Relaxed surfaces of Mn7C3 (Pnma)

Miller indices refer to the conventional cell with roughly a = 4.5 Å, b = 7.0 Å, c = 12.0 Å. A slab's termination, or an adsorbate's site, needn't be the most stable one. Unless it was free, the lattice is the bulk crystal's, which may come from another functional.

A (101) slab with H added as an adsorbate (36 C, 1 H and 84 Mn atoms, net moment 0.8 μB), relaxed in RPBE with the first 60 atoms held:
121
Lattice="6.9464 0 0 0 12.6182 0 0 0 26.9903" pbc="T T F"
Mn 1.737 7.169 5.936
Mn 5.21 6.11 6.389
C 0.21 6.063 6.633
C 3.263 6.063 6.633
Mn 1.737 9.547 6.565
C 3.565 0.061 6.797
C 6.855 0.061 6.797
Mn 3.789 3.993 6.827
Mn 6.631 3.993 6.827
Mn 1.737 12.21 6.753
Mn 3.85 10.739 7.003
Mn 6.57 10.739 7.003
Mn 3.878 8.058 7.118
Mn 6.541 8.058 7.118
C 1.737 3.3 7.375
Mn 0.506 1.727 7.536
Mn 2.967 1.727 7.536
Mn 1.737 5.205 7.484
Mn 5.21 0.311 7.656
C 5.21 9.418 7.756
C 1.737 10.896 8.167
C 5.21 4.5 8.324
Mn 1.737 7.527 8.428
Mn 5.21 2.583 8.649
Mn 3.896 6.033 8.606
Mn 6.523 6.033 8.606
Mn 0.459 9.611 9.042
Mn 3.014 9.611 9.042
Mn 0.445 12.215 9.05
Mn 3.029 12.215 9.05
Mn 0.459 3.673 9.153
Mn 3.014 3.673 9.153
C 3.658 1.557 9.327
C 6.762 1.557 9.327
Mn 5.21 8.11 9.346
Mn 5.21 10.751 9.314
C 0.21 7.681 9.679
C 3.263 7.681 9.679
Mn 1.737 1.533 9.931
Mn 1.737 5.647 10.04
Mn 5.21 0.493 10.217
Mn 5.21 4.587 10.368
C 3.705 11.096 10.56
C 6.714 11.096 10.56
C 0.207 4.626 10.94
C 3.266 4.626 10.94
Mn 1.737 7.992 10.944
Mn 1.737 10.687 10.945
Mn 3.927 2.467 11.117
Mn 6.492 2.467 11.117
Mn 3.912 6.566 11.211
Mn 6.508 6.566 11.211
Mn 3.928 9.176 11.271
Mn 6.491 9.176 11.271
Mn 0.446 0.07 11.69
Mn 3.027 0.07 11.69
Mn 1.737 3.606 11.668
C 1.737 1.622 11.868
Mn 5.21 11.227 11.885
C 5.21 7.846 12.102
C 1.734 9.316 12.387
C 5.213 2.927 12.621
Mn 1.74 5.939 12.608
Mn 5.209 0.941 12.821
Mn 3.922 4.477 12.798
Mn 6.507 4.478 12.802
Mn 0.457 7.986 13.225
Mn 3.018 7.991 13.217
Mn 0.438 10.599 13.276
Mn 3.034 10.602 13.272
Mn 0.455 2.077 13.367
Mn 3.019 2.079 13.374
Mn 5.211 9.178 13.541
Mn 5.217 6.478 13.553
C 3.68 12.54 13.554
C 6.739 12.538 13.551
C 0.242 6.063 13.94
C 3.241 6.066 13.931
Mn 1.736 12.579 14.122
Mn 1.737 4.052 14.272
Mn 5.209 11.521 14.441
Mn 5.209 3.014 14.556
C 3.682 9.485 14.799
C 6.74 9.478 14.803
Mn 1.741 9.058 15.14
C 0.182 2.97 15.153
C 3.293 2.988 15.166
Mn 1.746 6.413 15.184
Mn 3.942 0.88 15.337
Mn 6.485 0.873 15.332
Mn 3.923 4.951 15.447
Mn 3.937 7.559 15.438
Mn 6.503 4.945 15.465
Mn 6.518 7.554 15.472
Mn 1.741 1.959 15.837
Mn 0.419 11.133 15.875
Mn 3.054 11.134 15.872
Mn 5.21 9.633 16.046
C 1.737 0.041 16.169
C 5.198 6.277 16.272
C 1.699 7.754 16.74
Mn 1.759 4.241 16.82
Mn 6.447 2.812 16.947
Mn 3.972 2.823 16.968
Mn 5.208 11.956 16.997
C 5.211 1.247 17.117
Mn 0.391 9.129 17.365
Mn 3.053 9.114 17.363
Mn 3.08 6.444 17.476
C 0.09 4.492 17.611
Mn 0.404 6.437 17.585
Mn 0.31 0.553 17.657
Mn 3.162 0.553 17.657
C 3.41 4.512 17.671
Mn 5.225 5.039 17.776
C 3.679 11.099 17.848
Mn 5.2 7.659 17.857
C 6.733 11.103 17.856
Mn 1.734 11.065 18.083
Mn 5.2 9.989 18.535
H 5.77 6.316 18.846

A (101) slab with N added as an adsorbate (36 C, 84 Mn and 1 N atoms, net moment 4.9 μB), relaxed in RPBE with the first 60 atoms held:
121
Lattice="6.9464 0 0 0 12.6182 0 0 0 26.9903" pbc="T T F"
Mn 1.737 7.169 5.936
Mn 5.21 6.11 6.389
C 0.21 6.063 6.633
C 3.263 6.063 6.633
Mn 1.737 9.547 6.565
C 3.565 0.061 6.797
C 6.855 0.061 6.797
Mn 3.789 3.993 6.827
Mn 6.631 3.993 6.827
Mn 1.737 12.21 6.753
Mn 3.85 10.739 7.003
Mn 6.57 10.739 7.003
Mn 3.878 8.058 7.118
Mn 6.541 8.058 7.118
C 1.737 3.3 7.375
Mn 0.506 1.727 7.536
Mn 2.967 1.727 7.536
Mn 1.737 5.205 7.484
Mn 5.21 0.311 7.656
C 5.21 9.418 7.756
C 1.737 10.896 8.167
C 5.21 4.5 8.324
Mn 1.737 7.527 8.428
Mn 5.21 2.583 8.649
Mn 3.896 6.033 8.606
Mn 6.523 6.033 8.606
Mn 0.459 9.611 9.042
Mn 3.014 9.611 9.042
Mn 0.445 12.215 9.05
Mn 3.029 12.215 9.05
Mn 0.459 3.673 9.153
Mn 3.014 3.673 9.153
C 3.658 1.557 9.327
C 6.762 1.557 9.327
Mn 5.21 8.11 9.346
Mn 5.21 10.751 9.314
C 0.21 7.681 9.679
C 3.263 7.681 9.679
Mn 1.737 1.533 9.931
Mn 1.737 5.647 10.04
Mn 5.21 0.493 10.217
Mn 5.21 4.587 10.368
C 3.705 11.096 10.56
C 6.714 11.096 10.56
C 0.207 4.626 10.94
C 3.266 4.626 10.94
Mn 1.737 7.992 10.944
Mn 1.737 10.687 10.945
Mn 3.927 2.467 11.117
Mn 6.492 2.467 11.117
Mn 3.912 6.566 11.211
Mn 6.508 6.566 11.211
Mn 3.928 9.176 11.271
Mn 6.491 9.176 11.271
Mn 0.446 0.07 11.69
Mn 3.027 0.07 11.69
Mn 1.737 3.606 11.668
C 1.737 1.622 11.868
Mn 5.21 11.227 11.885
C 5.21 7.846 12.102
C 1.715 9.318 12.388
C 5.213 2.92 12.624
Mn 1.735 5.933 12.613
Mn 5.206 0.932 12.822
Mn 3.917 4.473 12.802
Mn 6.504 4.475 12.803
Mn 0.437 7.982 13.224
Mn 3.02 7.998 13.185
Mn 0.439 10.602 13.279
Mn 3.03 10.601 13.274
Mn 0.452 2.06 13.376
Mn 3.014 2.064 13.379
Mn 5.203 9.186 13.534
Mn 5.209 6.474 13.558
C 3.674 12.543 13.56
C 6.743 12.547 13.567
C 0.234 6.058 13.937
C 3.222 6.079 13.923
Mn 1.738 12.572 14.142
Mn 1.718 4.031 14.285
Mn 5.208 11.526 14.437
Mn 5.196 3.001 14.558
C 3.689 9.461 14.785
C 6.73 9.461 14.781
Mn 1.739 9.063 15.138
C 0.169 2.943 15.176
C 3.284 2.956 15.17
Mn 1.731 6.377 15.194
Mn 3.93 0.863 15.359
Mn 6.458 0.886 15.353
Mn 3.86 4.923 15.438
Mn 3.891 7.538 15.429
Mn 6.493 4.917 15.462
Mn 6.552 7.539 15.53
Mn 1.732 1.945 15.859
Mn 0.436 11.121 15.87
Mn 3.072 11.101 15.881
Mn 5.223 9.607 16.042
C 1.796 0.019 16.196
C 5.175 6.249 16.167
C 1.634 7.72 16.669
Mn 1.697 4.25 16.837
Mn 3.96 2.815 16.986
Mn 6.424 2.834 16.982
Mn 5.229 11.924 17.022
C 5.222 1.233 17.138
Mn 2.974 6.407 17.438
Mn 3.098 9.023 17.362
Mn 0.439 9.106 17.435
C 0.043 4.589 17.631
Mn 5.084 7.588 17.64
Mn 0.337 0.537 17.657
Mn 3.201 0.523 17.698
C 3.36 4.513 17.68
Mn 5.162 5.061 17.679
C 6.776 11.1 17.832
Mn 0.391 6.56 17.904
C 3.735 11.005 17.86
Mn 1.787 11.033 18.049
Mn 5.311 9.918 18.555
N 6.351 8.23 18.718

A (101) slab (36 C and 84 Mn atoms), relaxed in RPBE with the first 60 atoms held:
120
Lattice="6.9464 0 0 0 12.6182 0 0 0 26.9903" pbc="T T F"
Mn 1.737 7.169 5.936
Mn 5.21 6.11 6.389
C 0.21 6.063 6.633
C 3.263 6.063 6.633
Mn 1.737 9.547 6.565
C 3.565 0.061 6.797
C 6.855 0.061 6.797
Mn 3.789 3.993 6.827
Mn 6.631 3.993 6.827
Mn 1.737 12.21 6.753
Mn 3.85 10.739 7.003
Mn 6.57 10.739 7.003
Mn 3.878 8.058 7.118
Mn 6.541 8.058 7.118
C 1.737 3.3 7.375
Mn 0.506 1.727 7.536
Mn 2.967 1.727 7.536
Mn 1.737 5.205 7.484
Mn 5.21 0.311 7.656
C 5.21 9.418 7.756
C 1.737 10.896 8.167
C 5.21 4.5 8.324
Mn 1.737 7.527 8.428
Mn 5.21 2.583 8.649
Mn 3.896 6.033 8.606
Mn 6.523 6.033 8.606
Mn 0.459 9.611 9.042
Mn 3.014 9.611 9.042
Mn 0.445 12.215 9.05
Mn 3.029 12.215 9.05
Mn 0.459 3.673 9.153
Mn 3.014 3.673 9.153
C 3.658 1.557 9.327
C 6.762 1.557 9.327
Mn 5.21 8.11 9.346
Mn 5.21 10.751 9.314
C 0.21 7.681 9.679
C 3.263 7.681 9.679
Mn 1.737 1.533 9.931
Mn 1.737 5.647 10.04
Mn 5.21 0.493 10.217
Mn 5.21 4.587 10.368
C 3.705 11.096 10.56
C 6.714 11.096 10.56
C 0.207 4.626 10.94
C 3.266 4.626 10.94
Mn 1.737 7.992 10.944
Mn 1.737 10.687 10.945
Mn 3.927 2.467 11.117
Mn 6.492 2.467 11.117
Mn 3.912 6.566 11.211
Mn 6.508 6.566 11.211
Mn 3.928 9.176 11.271
Mn 6.491 9.176 11.271
Mn 0.446 0.07 11.69
Mn 3.027 0.07 11.69
Mn 1.737 3.606 11.668
C 1.737 1.622 11.868
Mn 5.21 11.227 11.885
C 5.21 7.846 12.102
C 1.737 9.316 12.388
C 5.21 2.922 12.623
Mn 1.738 5.935 12.606
Mn 5.208 0.938 12.822
Mn 3.919 4.474 12.799
Mn 6.501 4.474 12.801
Mn 0.458 7.985 13.22
Mn 3.021 7.987 13.218
Mn 0.438 10.596 13.278
Mn 3.035 10.597 13.278
Mn 0.453 2.076 13.373
Mn 3.019 2.078 13.372
Mn 5.213 6.475 13.546
Mn 5.21 9.17 13.546
C 3.679 12.537 13.551
C 6.738 12.537 13.55
C 0.235 6.065 13.933
C 3.243 6.068 13.927
Mn 1.735 12.575 14.123
Mn 1.734 4.05 14.274
Mn 5.209 11.515 14.449
Mn 5.208 3.011 14.56
C 3.684 9.481 14.81
C 6.736 9.48 14.811
Mn 1.738 9.053 15.144
C 0.184 2.985 15.165
C 3.287 2.987 15.162
Mn 1.743 6.41 15.179
Mn 3.93 0.871 15.336
Mn 6.485 0.87 15.338
Mn 3.912 4.947 15.44
Mn 6.497 4.946 15.443
Mn 3.94 7.552 15.442
Mn 6.496 7.55 15.456
Mn 1.735 1.959 15.842
Mn 0.422 11.129 15.887
Mn 3.05 11.129 15.883
Mn 5.211 9.636 16.061
C 1.734 0.042 16.166
C 5.208 6.266 16.322
C 1.71 7.744 16.733
Mn 1.729 4.232 16.835
Mn 3.972 2.817 16.956
Mn 6.433 2.816 16.953
Mn 5.208 11.958 17.006
C 5.207 1.245 17.116
Mn 0.394 9.109 17.372
Mn 3.062 9.1 17.371
Mn 0.37 6.415 17.513
Mn 3.09 6.427 17.465
Mn 3.155 0.549 17.659
Mn 0.313 0.553 17.667
C 0.083 4.477 17.698
C 3.373 4.487 17.692
Mn 5.201 4.952 17.736
Mn 5.207 7.615 17.928
C 3.682 11.097 17.854
C 6.734 11.103 17.86
Mn 1.734 11.05 18.096
Mn 5.207 9.993 18.554

A (101) slab with O added as an adsorbate (24 C, 56 Mn and 1 O atoms, net moment 0.6 μB), relaxed in RPBE with the first 48 atoms held:
81
Lattice="6.9464 0 0 0 12.6182 0 0 0 22.7752" pbc="T T F"
Mn 1.737 7.163 5.94
Mn 5.21 6.086 6.33
C 0.211 6.043 6.61
C 3.262 6.043 6.61
Mn 1.737 9.521 6.631
C 3.562 0.047 6.819
C 6.857 0.047 6.819
Mn 3.784 3.972 6.838
Mn 6.636 3.972 6.838
Mn 1.737 12.202 6.769
Mn 3.85 10.726 7.042
Mn 6.569 10.726 7.042
Mn 3.876 8.033 7.096
Mn 6.544 8.033 7.096
C 1.737 3.281 7.394
Mn 1.737 5.194 7.477
Mn 0.506 1.708 7.569
Mn 2.967 1.708 7.569
Mn 5.21 0.29 7.677
C 5.21 9.382 7.678
C 1.737 10.9 8.182
C 5.21 4.488 8.307
Mn 1.737 7.553 8.427
Mn 3.9 6.012 8.589
Mn 6.52 6.012 8.589
Mn 5.21 2.575 8.67
Mn 0.502 9.577 9.071
Mn 2.971 9.577 9.071
Mn 0.453 12.193 9.096
Mn 3.021 12.193 9.096
Mn 0.5 3.645 9.163
Mn 2.974 3.645 9.163
Mn 5.21 8.091 9.31
Mn 5.21 10.68 9.328
C 3.656 1.541 9.372
C 6.764 1.541 9.372
C 0.194 7.634 9.664
C 3.279 7.634 9.664
Mn 1.737 1.547 9.951
Mn 1.737 5.661 10.036
Mn 5.21 0.498 10.238
Mn 5.21 4.612 10.323
C 3.667 11.143 10.611
C 6.753 11.143 10.611
C 0.183 4.617 10.903
C 3.291 4.617 10.903
Mn 1.737 8.097 10.947
Mn 1.737 10.686 10.964
Mn 3.972 2.507 11.111
Mn 6.444 2.511 11.109
Mn 3.922 6.583 11.174
Mn 6.491 6.584 11.172
Mn 3.976 9.194 11.205
Mn 6.447 9.195 11.196
Mn 1.738 3.577 11.593
Mn 0.434 0.133 11.696
Mn 3.053 0.144 11.686
Mn 5.214 11.237 11.833
C 1.754 1.666 11.977
C 5.203 7.873 12.093
Mn 1.733 5.854 12.59
C 1.731 9.401 12.58
Mn 3.979 4.451 12.706
Mn 6.435 4.451 12.695
Mn 5.209 0.966 12.803
C 5.213 2.881 12.875
Mn 0.396 8.026 13.246
Mn 3.091 8.053 13.237
Mn 3.073 10.747 13.179
Mn 0.41 10.734 13.322
Mn 0.322 2.214 13.43
Mn 3.18 2.198 13.445
C 0.086 6.094 13.454
C 3.372 6.108 13.453
Mn 5.2 6.565 13.513
C 6.753 0.172 13.634
Mn 5.169 9.231 13.57
C 3.698 0.102 13.667
Mn 1.755 0.098 13.886
Mn 5.248 11.635 14.345
O 6.267 10.093 14.811

A (101) slab with O added as an adsorbate (24 C, 56 Mn and 1 O atoms, net moment 0.5 μB), relaxed in RPBE with the first 48 atoms held:
81
Lattice="6.9464 0 0 0 12.6182 0 0 0 22.7752" pbc="T T F"
Mn 1.737 7.163 5.94
Mn 5.21 6.086 6.33
C 0.211 6.043 6.61
C 3.262 6.043 6.61
Mn 1.737 9.521 6.631
C 3.562 0.047 6.819
C 6.857 0.047 6.819
Mn 3.784 3.972 6.838
Mn 6.636 3.972 6.838
Mn 1.737 12.202 6.769
Mn 3.85 10.726 7.042
Mn 6.569 10.726 7.042
Mn 3.876 8.033 7.096
Mn 6.544 8.033 7.096
C 1.737 3.281 7.394
Mn 1.737 5.194 7.477
Mn 0.506 1.708 7.569
Mn 2.967 1.708 7.569
Mn 5.21 0.29 7.677
C 5.21 9.382 7.678
C 1.737 10.9 8.182
C 5.21 4.488 8.307
Mn 1.737 7.553 8.427
Mn 3.9 6.012 8.589
Mn 6.52 6.012 8.589
Mn 5.21 2.575 8.67
Mn 0.502 9.577 9.071
Mn 2.971 9.577 9.071
Mn 0.453 12.193 9.096
Mn 3.021 12.193 9.096
Mn 0.5 3.645 9.163
Mn 2.974 3.645 9.163
Mn 5.21 8.091 9.31
Mn 5.21 10.68 9.328
C 3.656 1.541 9.372
C 6.764 1.541 9.372
C 0.194 7.634 9.664
C 3.279 7.634 9.664
Mn 1.737 1.547 9.951
Mn 1.737 5.661 10.036
Mn 5.21 0.498 10.238
Mn 5.21 4.612 10.323
C 3.667 11.143 10.611
C 6.753 11.143 10.611
C 0.183 4.617 10.903
C 3.291 4.617 10.903
Mn 1.737 8.097 10.947
Mn 1.737 10.686 10.964
Mn 3.956 2.507 11.124
Mn 6.467 2.505 11.127
Mn 3.923 6.581 11.181
Mn 6.496 6.581 11.181
Mn 3.974 9.197 11.202
Mn 6.445 9.196 11.202
Mn 1.737 3.61 11.629
Mn 0.43 0.147 11.706
Mn 3.039 0.15 11.707
Mn 5.209 11.213 11.846
C 1.728 1.702 11.883
C 5.209 7.872 12.089
Mn 1.736 5.87 12.602
C 1.736 9.391 12.594
Mn 3.979 4.445 12.712
Mn 6.438 4.445 12.712
Mn 5.209 0.951 12.81
C 5.209 2.857 12.881
Mn 0.377 8.051 13.236
Mn 3.095 8.051 13.235
Mn 0.426 10.738 13.199
Mn 3.048 10.737 13.2
Mn 0.301 2.189 13.532
Mn 3.167 2.186 13.526
C 0.089 6.111 13.459
C 3.383 6.111 13.46
Mn 5.209 6.575 13.509
C 3.685 0.046 13.636
C 6.734 0.047 13.638
Mn 5.21 9.265 13.626
Mn 1.736 0.053 14.2
Mn 5.21 11.585 14.349
O 1.738 1.953 14.773

A (101) slab with CO added as an adsorbate (25 C, 56 Mn and 1 O atoms, net moment 2 μB), relaxed in RPBE with the first 48 atoms held:
82
Lattice="6.9464 0 0 0 12.6182 0 0 0 22.7752" pbc="T T F"
Mn 1.737 7.163 5.94
Mn 5.21 6.086 6.33
C 0.211 6.043 6.61
C 3.262 6.043 6.61
Mn 1.737 9.521 6.631
C 3.562 0.047 6.819
C 6.857 0.047 6.819
Mn 3.784 3.972 6.838
Mn 6.636 3.972 6.838
Mn 1.737 12.202 6.769
Mn 3.85 10.726 7.042
Mn 6.569 10.726 7.042
Mn 3.876 8.033 7.096
Mn 6.544 8.033 7.096
C 1.737 3.281 7.394
Mn 1.737 5.194 7.477
Mn 0.506 1.708 7.569
Mn 2.967 1.708 7.569
Mn 5.21 0.29 7.677
C 5.21 9.382 7.678
C 1.737 10.9 8.182
C 5.21 4.488 8.307
Mn 1.737 7.553 8.427
Mn 3.9 6.012 8.589
Mn 6.52 6.012 8.589
Mn 5.21 2.575 8.67
Mn 0.502 9.577 9.071
Mn 2.971 9.577 9.071
Mn 0.453 12.193 9.096
Mn 3.021 12.193 9.096
Mn 0.5 3.645 9.163
Mn 2.974 3.645 9.163
Mn 5.21 8.091 9.31
Mn 5.21 10.68 9.328
C 3.656 1.541 9.372
C 6.764 1.541 9.372
C 0.194 7.634 9.664
C 3.279 7.634 9.664
Mn 1.737 1.547 9.951
Mn 1.737 5.661 10.036
Mn 5.21 0.498 10.238
Mn 5.21 4.612 10.323
C 3.667 11.143 10.611
C 6.753 11.143 10.611
C 0.183 4.617 10.903
C 3.291 4.617 10.903
Mn 1.737 8.097 10.947
Mn 1.737 10.686 10.964
Mn 3.968 2.514 11.109
Mn 6.435 2.516 11.114
Mn 3.915 6.574 11.187
Mn 6.483 6.581 11.177
Mn 3.979 9.197 11.198
Mn 6.451 9.197 11.206
Mn 1.73 3.596 11.585
Mn 3.06 0.13 11.693
Mn 0.441 0.159 11.691
Mn 5.215 11.218 11.843
C 1.81 1.679 11.939
C 5.205 7.874 12.093
Mn 1.71 5.873 12.592
C 1.707 9.397 12.589
Mn 6.424 4.432 12.701
Mn 5.25 0.958 12.795
Mn 3.896 4.412 12.754
C 5.176 2.855 12.864
Mn 0.36 8.044 13.245
Mn 3.08 8.063 13.222
Mn 3.056 10.736 13.189
Mn 0.408 10.757 13.179
Mn 3.104 2.08 13.405
Mn 0.383 2.188 13.436
C 3.359 6.13 13.442
C 0.064 6.104 13.451
Mn 5.187 6.587 13.521
C 3.718 0.093 13.618
Mn 5.203 9.266 13.641
C 6.78 0.124 13.677
Mn 1.769 0.033 14.123
Mn 5.237 11.615 14.348
C 2.478 2.658 15.027
O 2.157 3.03 16.096

A (101) slab with CO added as an adsorbate (25 C, 56 Mn and 1 O atoms, net moment 3.4 μB), relaxed in RPBE with the first 48 atoms held:
82
Lattice="6.9464 0 0 0 12.6182 0 0 0 22.7752" pbc="T T F"
Mn 1.737 7.163 5.94
Mn 5.21 6.086 6.33
C 0.211 6.043 6.61
C 3.262 6.043 6.61
Mn 1.737 9.521 6.631
C 3.562 0.047 6.819
C 6.857 0.047 6.819
Mn 3.784 3.972 6.838
Mn 6.636 3.972 6.838
Mn 1.737 12.202 6.769
Mn 3.85 10.726 7.042
Mn 6.569 10.726 7.042
Mn 3.876 8.033 7.096
Mn 6.544 8.033 7.096
C 1.737 3.281 7.394
Mn 1.737 5.194 7.477
Mn 0.506 1.708 7.569
Mn 2.967 1.708 7.569
Mn 5.21 0.29 7.677
C 5.21 9.382 7.678
C 1.737 10.9 8.182
C 5.21 4.488 8.307
Mn 1.737 7.553 8.427
Mn 3.9 6.012 8.589
Mn 6.52 6.012 8.589
Mn 5.21 2.575 8.67
Mn 0.502 9.577 9.071
Mn 2.971 9.577 9.071
Mn 0.453 12.193 9.096
Mn 3.021 12.193 9.096
Mn 0.5 3.645 9.163
Mn 2.974 3.645 9.163
Mn 5.21 8.091 9.31
Mn 5.21 10.68 9.328
C 3.656 1.541 9.372
C 6.764 1.541 9.372
C 0.194 7.634 9.664
C 3.279 7.634 9.664
Mn 1.737 1.547 9.951
Mn 1.737 5.661 10.036
Mn 5.21 0.498 10.238
Mn 5.21 4.612 10.323
C 3.667 11.143 10.611
C 6.753 11.143 10.611
C 0.183 4.617 10.903
C 3.291 4.617 10.903
Mn 1.737 8.097 10.947
Mn 1.737 10.686 10.964
Mn 3.99 2.53 11.109
Mn 6.454 2.496 11.129
Mn 3.928 6.587 11.196
Mn 6.502 6.582 11.169
Mn 6.458 9.196 11.201
Mn 3.92 9.193 11.286
Mn 1.735 3.586 11.604
Mn 0.407 0.12 11.703
Mn 3.004 0.138 11.69
Mn 5.2 11.232 11.843
C 1.662 1.667 11.975
C 5.242 7.878 12.045
C 1.793 9.363 12.504
Mn 1.741 5.881 12.574
Mn 6.45 4.45 12.722
Mn 3.958 4.46 12.728
Mn 5.181 0.938 12.821
C 5.198 2.872 12.884
Mn 0.421 8.044 13.205
Mn 0.438 10.7 13.188
Mn 3.076 10.688 13.199
Mn 3.137 2.178 13.42
C 0.092 6.12 13.443
C 3.378 6.189 13.404
Mn 5.26 9.277 13.417
Mn 0.278 2.158 13.473
Mn 5.222 6.648 13.541
Mn 3.072 8.14 13.512
C 3.641 0.089 13.644
C 6.686 0.05 13.678
Mn 1.7 0.063 13.946
Mn 5.158 11.577 14.348
C 3.759 9.632 14.645
O 4.767 9.889 15.453

A (101) slab (24 C and 56 Mn atoms, net moment 0.1 μB), relaxed in RPBE with the first 48 atoms held:
80
Lattice="6.9464 0 0 0 12.6182 0 0 0 22.7752" pbc="T T F"
Mn 1.737 7.163 5.94
Mn 5.21 6.086 6.33
C 0.211 6.043 6.61
C 3.262 6.043 6.61
Mn 1.737 9.521 6.631
C 3.562 0.047 6.819
C 6.857 0.047 6.819
Mn 3.784 3.972 6.838
Mn 6.636 3.972 6.838
Mn 1.737 12.202 6.769
Mn 3.85 10.726 7.042
Mn 6.569 10.726 7.042
Mn 3.876 8.033 7.096
Mn 6.544 8.033 7.096
C 1.737 3.281 7.394
Mn 1.737 5.194 7.477
Mn 0.506 1.708 7.569
Mn 2.967 1.708 7.569
Mn 5.21 0.29 7.677
C 5.21 9.382 7.678
C 1.737 10.9 8.182
C 5.21 4.488 8.307
Mn 1.737 7.553 8.427
Mn 3.9 6.012 8.589
Mn 6.52 6.012 8.589
Mn 5.21 2.575 8.67
Mn 0.502 9.577 9.071
Mn 2.971 9.577 9.071
Mn 0.453 12.193 9.096
Mn 3.021 12.193 9.096
Mn 0.5 3.645 9.163
Mn 2.974 3.645 9.163
Mn 5.21 8.091 9.31
Mn 5.21 10.68 9.328
C 3.656 1.541 9.372
C 6.764 1.541 9.372
C 0.194 7.634 9.664
C 3.279 7.634 9.664
Mn 1.737 1.547 9.951
Mn 1.737 5.661 10.036
Mn 5.21 0.498 10.238
Mn 5.21 4.612 10.323
C 3.667 11.143 10.611
C 6.753 11.143 10.611
C 0.183 4.617 10.903
C 3.291 4.617 10.903
Mn 1.737 8.097 10.947
Mn 1.737 10.686 10.964
Mn 3.973 2.513 11.112
Mn 6.446 2.514 11.111
Mn 3.925 6.584 11.178
Mn 6.493 6.584 11.178
Mn 3.976 9.199 11.202
Mn 6.445 9.199 11.203
Mn 1.736 3.585 11.603
Mn 0.428 0.146 11.687
Mn 3.048 0.145 11.686
Mn 5.21 11.223 11.848
C 1.739 1.672 11.965
C 5.21 7.875 12.091
Mn 1.736 5.871 12.597
C 1.733 9.396 12.596
Mn 3.973 4.448 12.711
Mn 6.445 4.449 12.709
Mn 5.211 0.964 12.798
C 5.212 2.878 12.879
Mn 0.376 8.051 13.236
Mn 3.095 8.052 13.231
Mn 0.401 10.745 13.178
Mn 3.069 10.743 13.178
Mn 0.313 2.185 13.437
Mn 3.162 2.185 13.438
C 0.089 6.113 13.457
C 3.382 6.114 13.456
Mn 5.209 6.576 13.506
Mn 5.209 9.257 13.641
C 3.685 0.115 13.664
C 6.737 0.115 13.666
Mn 1.738 0.071 13.949
Mn 5.21 11.613 14.334
